Relaxed structures from a DFT study of CH3NH2 adsorbed on Al-terminated Al3Ta(110)

They can include metastable forms and reference structures, such as a clean host or a free molecule. Learned potentials proposed many of the starting structures, and made any amorphous part.

A slab (Al66CH5NTa18), relaxed in rev-vdW-DF2 with the first 48 atoms held:
91
Lattice="10.8783 0 0 -2.7196 12.8247 0 0 0 25" pbc="T T F"
Al 1.36 2.138 6
Al 4.079 2.138 6
Al 6.799 2.138 6
Al 9.518 2.138 6
Al -1.36 6.412 6
Al 1.36 6.412 6
Al 4.079 6.412 6
Al 6.799 6.412 6
Al -1.36 10.687 6
Al 1.36 10.687 6
Al 4.079 10.687 6
Al 6.799 10.687 6
Al 0 0 7.36
Ta 2.72 0 7.36
Al 5.439 0 7.36
Ta 8.159 0 7.36
Ta 0 4.275 7.36
Al 2.72 4.275 7.36
Ta 5.439 4.275 7.36
Al 8.159 4.275 7.36
Al 0 8.55 7.36
Ta 2.72 8.55 7.36
Al 5.439 8.55 7.36
Ta 8.159 8.55 7.36
Al 1.36 2.138 8.72
Al 4.079 2.138 8.72
Al 6.799 2.138 8.72
Al 9.518 2.138 8.72
Al -1.36 6.412 8.72
Al 1.36 6.412 8.72
Al 4.079 6.412 8.72
Al 6.799 6.412 8.72
Al -1.36 10.687 8.72
Al 1.36 10.687 8.72
Al 4.079 10.687 8.72
Al 6.799 10.687 8.72
Ta 0 0 10.079
Al 2.72 0 10.079
Ta 5.439 0 10.079
Al 8.159 0 10.079
Al 0 4.275 10.079
Ta 2.72 4.275 10.079
Al 5.439 4.275 10.079
Ta 8.159 4.275 10.079
Ta 0 8.55 10.079
Al 2.72 8.55 10.079
Ta 5.439 8.55 10.079
Al 8.159 8.55 10.079
Al 1.361 2.142 11.414
Al 4.078 2.137 11.414
Al 6.798 2.135 11.41
Al 9.518 2.136 11.413
Al -1.359 6.41 11.398
Al 1.36 6.412 11.434
Al 4.078 6.415 11.398
Al 6.798 6.413 11.407
Al -1.359 10.688 11.415
Al 1.359 10.683 11.413
Al 4.08 10.688 11.414
Al 6.799 10.691 11.41
Ta 2.719 0.001 12.791
Ta 8.158 0 12.787
Ta -0.007 4.282 12.788
Ta 5.437 4.273 12.787
Ta 2.725 8.541 12.79
Ta 8.16 8.552 12.786
Al 0 0.002 13.005
Al 5.439 -0.001 13.003
Al 2.712 4.298 13.017
Al 8.151 4.264 12.989
Al 0.007 8.526 13.024
Al 5.446 8.562 12.989
Al 1.357 2.143 14.05
Al 4.076 2.139 14.048
Al 6.799 2.135 14.05
Al 9.518 2.142 14.048
Al 4.104 6.433 14.008
Al 6.8 6.413 14.043
Al 9.494 6.396 14.009
Al -1.358 10.686 14.049
Al 1.36 10.685 14.047
Al 4.077 10.682 14.05
Al 6.798 10.69 14.05
Al 1.362 6.407 14.167
N 1.344 6.291 16.248
H 0.677 5.543 16.477
H 2.269 5.966 16.56
H -0.015 7.864 16.612
H 1.702 8.328 16.657
C 0.983 7.551 16.949
H 0.984 7.429 18.041

A slab (Al66CH5NTa18), relaxed in rev-vdW-DF2 with the first 48 atoms held:
91
Lattice="10.8783 0 0 -2.7196 12.8247 0 0 0 25" pbc="T T F"
Al 1.36 2.138 6
Al 4.079 2.138 6
Al 6.799 2.138 6
Al 9.518 2.138 6
Al -1.36 6.412 6
Al 1.36 6.412 6
Al 4.079 6.412 6
Al 6.799 6.412 6
Al -1.36 10.687 6
Al 1.36 10.687 6
Al 4.079 10.687 6
Al 6.799 10.687 6
Al 0 0 7.36
Ta 2.72 0 7.36
Al 5.439 0 7.36
Ta 8.159 0 7.36
Ta 0 4.275 7.36
Al 2.72 4.275 7.36
Ta 5.439 4.275 7.36
Al 8.159 4.275 7.36
Al 0 8.55 7.36
Ta 2.72 8.55 7.36
Al 5.439 8.55 7.36
Ta 8.159 8.55 7.36
Al 1.36 2.138 8.72
Al 4.079 2.138 8.72
Al 6.799 2.138 8.72
Al 9.518 2.138 8.72
Al -1.36 6.412 8.72
Al 1.36 6.412 8.72
Al 4.079 6.412 8.72
Al 6.799 6.412 8.72
Al -1.36 10.687 8.72
Al 1.36 10.687 8.72
Al 4.079 10.687 8.72
Al 6.799 10.687 8.72
Ta 0 0 10.079
Al 2.72 0 10.079
Ta 5.439 0 10.079
Al 8.159 0 10.079
Al 0 4.275 10.079
Ta 2.72 4.275 10.079
Al 5.439 4.275 10.079
Ta 8.159 4.275 10.079
Ta 0 8.55 10.079
Al 2.72 8.55 10.079
Ta 5.439 8.55 10.079
Al 8.159 8.55 10.079
Al 1.36 2.141 11.41
Al 4.08 2.138 11.415
Al 6.798 2.133 11.415
Al 9.519 2.138 11.413
Al 1.359 6.412 11.413
Al 4.08 6.417 11.414
Al 6.797 6.412 11.414
Al 9.518 6.409 11.41
Al -1.359 10.687 11.408
Al 1.362 10.684 11.391
Al 4.08 10.687 11.436
Al 6.798 10.69 11.396
Ta 2.72 0.002 12.785
Ta 0 4.275 12.787
Ta 5.439 4.276 12.791
Ta 8.156 8.547 12.786
Ta 2.713 8.559 12.792
Ta 5.446 12.817 12.788
Al 0.007 0.011 12.989
Al 2.72 4.277 13.005
Al 8.158 4.273 13.005
Al -0.008 8.537 12.991
Al 5.43 8.575 13.024
Al 2.727 12.804 13.02
Al 1.359 2.14 14.05
Al 4.081 2.136 14.05
Al 9.518 2.133 14.048
Al 1.36 6.417 14.05
Al 6.796 6.415 14.048
Al -1.36 10.688 14.043
Al 1.332 10.669 13.995
Al 6.822 10.704 14.006
Al 6.8 2.133 14.053
Al -1.36 6.41 14.05
Al 4.078 6.418 14.052
Al 4.064 10.691 14.171
N 4.185 10.873 16.256
H 4.814 11.68 16.368
H 4.707 10.056 16.598
H 2.428 11.96 16.688
H 2.297 10.196 16.915
C 2.95 11.067 17.058
H 3.172 11.188 18.128

A slab (Al66CH5NTa18), relaxed in rev-vdW-DF2 with the first 48 atoms held:
91
Lattice="10.8783 0 0 -2.7196 12.8247 0 0 0 25" pbc="T T F"
Al 1.36 2.138 6
Al 4.079 2.138 6
Al 6.799 2.138 6
Al 9.518 2.138 6
Al -1.36 6.412 6
Al 1.36 6.412 6
Al 4.079 6.412 6
Al 6.799 6.412 6
Al -1.36 10.687 6
Al 1.36 10.687 6
Al 4.079 10.687 6
Al 6.799 10.687 6
Al 0 0 7.36
Ta 2.72 0 7.36
Al 5.439 0 7.36
Ta 8.159 0 7.36
Ta 0 4.275 7.36
Al 2.72 4.275 7.36
Ta 5.439 4.275 7.36
Al 8.159 4.275 7.36
Al 0 8.55 7.36
Ta 2.72 8.55 7.36
Al 5.439 8.55 7.36
Ta 8.159 8.55 7.36
Al 1.36 2.138 8.72
Al 4.079 2.138 8.72
Al 6.799 2.138 8.72
Al 9.518 2.138 8.72
Al -1.36 6.412 8.72
Al 1.36 6.412 8.72
Al 4.079 6.412 8.72
Al 6.799 6.412 8.72
Al -1.36 10.687 8.72
Al 1.36 10.687 8.72
Al 4.079 10.687 8.72
Al 6.799 10.687 8.72
Ta 0 0 10.079
Al 2.72 0 10.079
Ta 5.439 0 10.079
Al 8.159 0 10.079
Al 0 4.275 10.079
Ta 2.72 4.275 10.079
Al 5.439 4.275 10.079
Ta 8.159 4.275 10.079
Ta 0 8.55 10.079
Al 2.72 8.55 10.079
Ta 5.439 8.55 10.079
Al 8.159 8.55 10.079
Al 1.361 2.136 11.411
Al 4.08 2.135 11.411
Al 6.8 2.137 11.413
Al 9.518 2.142 11.415
Al -1.36 6.412 11.431
Al 1.359 6.409 11.398
Al 4.08 6.413 11.406
Al 6.8 6.415 11.399
Al -1.359 10.683 11.414
Al 1.358 10.687 11.414
Al 4.079 10.691 11.411
Al 6.799 10.689 11.412
Ta 8.158 0.003 12.79
Ta 0.008 4.282 12.788
Ta 5.441 4.273 12.787
Ta 8.152 8.541 12.79
Ta 2.719 8.552 12.786
Ta 0.001 12.823 12.789
Al 0 0.001 13.006
Al 5.439 0 13.002
Al 2.727 4.264 12.988
Al 8.167 4.298 13.017
Al -0.008 8.526 13.024
Al 5.432 8.562 12.989
Al 1.358 2.143 14.047
Al 4.079 2.135 14.049
Al 6.803 2.139 14.049
Al 1.384 6.396 14.008
Al 4.079 6.413 14.042
Al 6.774 6.432 14.009
Al -1.361 10.684 14.048
Al 1.356 10.686 14.05
Al 4.081 10.691 14.05
Al 6.803 10.682 14.049
Al 9.521 2.143 14.051
Al 9.516 6.407 14.167
N 9.539 6.29 16.248
H -0.655 5.556 16.476
H 8.623 5.944 16.562
H -0.014 7.893 16.606
H -1.742 8.317 16.66
C -1.003 7.557 16.948
H -0.996 7.434 18.04

A slab (Al66CH5NTa18), relaxed in rev-vdW-DF2 with the first 48 atoms held:
91
Lattice="10.8783 0 0 -2.7196 12.8247 0 0 0 25" pbc="T T F"
Al 1.36 2.138 6
Al 4.079 2.138 6
Al 6.799 2.138 6
Al 9.518 2.138 6
Al -1.36 6.412 6
Al 1.36 6.412 6
Al 4.079 6.412 6
Al 6.799 6.412 6
Al -1.36 10.687 6
Al 1.36 10.687 6
Al 4.079 10.687 6
Al 6.799 10.687 6
Al 0 0 7.36
Ta 2.72 0 7.36
Al 5.439 0 7.36
Ta 8.159 0 7.36
Ta 0 4.275 7.36
Al 2.72 4.275 7.36
Ta 5.439 4.275 7.36
Al 8.159 4.275 7.36
Al 0 8.55 7.36
Ta 2.72 8.55 7.36
Al 5.439 8.55 7.36
Ta 8.159 8.55 7.36
Al 1.36 2.138 8.72
Al 4.079 2.138 8.72
Al 6.799 2.138 8.72
Al 9.518 2.138 8.72
Al -1.36 6.412 8.72
Al 1.36 6.412 8.72
Al 4.079 6.412 8.72
Al 6.799 6.412 8.72
Al -1.36 10.687 8.72
Al 1.36 10.687 8.72
Al 4.079 10.687 8.72
Al 6.799 10.687 8.72
Ta 0 0 10.079
Al 2.72 0 10.079
Ta 5.439 0 10.079
Al 8.159 0 10.079
Al 0 4.275 10.079
Ta 2.72 4.275 10.079
Al 5.439 4.275 10.079
Ta 8.159 4.275 10.079
Ta 0 8.55 10.079
Al 2.72 8.55 10.079
Ta 5.439 8.55 10.079
Al 8.159 8.55 10.079
Al 1.36 2.137 11.432
Al 4.079 2.134 11.398
Al 6.799 2.138 11.406
Al 9.52 2.14 11.399
Al -1.36 6.414 11.412
Al 1.36 6.408 11.414
Al 4.078 6.412 11.414
Al 6.799 6.416 11.411
Al -1.361 10.692 11.415
Al 1.361 10.686 11.411
Al 4.08 10.684 11.411
Al 6.8 10.687 11.413
Ta 2.727 0.007 12.788
Ta -0.007 4.266 12.79
Ta 5.438 4.277 12.786
Ta 2.72 8.548 12.789
Ta 8.158 8.552 12.79
Ta 5.441 12.823 12.787
Al 0.008 0.023 13.017
Al 2.712 4.251 13.024
Al 8.152 4.287 12.988
Al 5.439 8.55 13.002
Al 0 8.551 13.006
Al 2.727 12.814 12.988
Al 4.103 2.121 14.008
Al 6.798 2.139 14.042
Al 9.493 2.158 14.008
Al -1.356 6.407 14.049
Al 1.358 6.409 14.048
Al 4.075 6.411 14.05
Al 6.8 6.416 14.05
Al 1.358 10.693 14.047
Al 4.079 10.685 14.049
Al 6.803 10.689 14.049
Al -1.357 10.693 14.051
Al 1.357 2.132 14.168
N 1.378 2.019 16.249
H 2.051 1.277 16.478
H 0.457 1.687 16.563
H 2.728 3.6 16.61
H 1.008 4.055 16.654
C 1.731 3.283 16.947
H 1.731 3.162 18.039
